Relaxed crystal structures

Ga4Zr3O12 (P4/nbm), relaxed in r2SCAN:
{"group": "P4/nbm", "origin": 2, "cell": {"a": 9.769, "c": 4.898}, "sites": [["Zr", "2b", 0.25, 0.25, 0.5], ["Zr", "4f", 0, 0, 0.5], ["Ga", "8k", 0.5197, 0.25, 0], ["O", "8m", 0.6204, 0.3796, 0.1956], ["O", "16n", 0.1626, 0.0733, 0.2722]]}

Ga4Zr3O12 (C2/m), relaxed in r2SCAN:
{"group": "C2/m", "cell": {"a": 14.377, "b": 3.169, "c": 10.837, "beta": 109.25}, "sites": [["Zr", "2a", 0, 0, 0], ["Zr", "4i", 0.4307, 0, 0.2793], ["Ga", "4i", 0.1522, 0, 0.4789], ["Ga", "4i", 0.7052, 0, 0.2204], ["O", "4i", 0.7096, 0, 0.3944], ["O", "4i", 0.6179, 0, 0.5632], ["O", "4i", 0.0274, 0, 0.3403], ["O", "4i", 0.8297, 0, 0.207], ["O", "4i", 0.1442, 0, 0.1441], ["O", "4i", 0.4614, 0, 0.097]]}

Zr3W4N12 (P4/nbm), relaxed in r2SCAN:
{"group": "P4/nbm", "origin": 2, "cell": {"a": 10.08, "c": 5.01}, "sites": [["Zr", "2b", 0.25, 0.25, 0.5], ["Zr", "4f", 0, 0, 0.5], ["W", "8k", 0.5161, 0.25, 0], ["N", "8m", 0.6274, 0.3726, 0.1846], ["N", "16n", 0.1613, 0.0743, 0.2618]]}

Zr3N12Te4 (P4/nbm), no spin, relaxed in r2SCAN:
{"group": "P4/nbm", "origin": 2, "cell": {"a": 10.147, "c": 5.137}, "sites": [["Zr", "2b", 0.25, 0.25, 0.5], ["Zr", "4f", 0, 0, 0.5], ["Te", "8k", 0.5136, 0.25, 0], ["N", "8m", 0.6283, 0.3717, 0.198], ["N", "16n", 0.1584, 0.0741, 0.2693]]}

Y4Zr3O12 (C2/m), relaxed in r2SCAN:
{"group": "C2/m", "cell": {"a": 12.238, "b": 6.064, "c": 7.182, "beta": 107.27}, "sites": [["Zr", "4g", 0, 0.2556, 0], ["Zr", "2d", 0, 0.5, 0.5], ["Y", "4i", 0.2022, 0, 0.3626], ["Y", "4i", 0.1935, 0, 0.834], ["O", "4i", -0.0026, 0, 0.1928], ["O", "4i", 0.4926, 0, 0.2003], ["O", "8j", 0.1743, 0.2294, 0.0983], ["O", "8j", 0.1411, 0.2632, 0.5586]]}
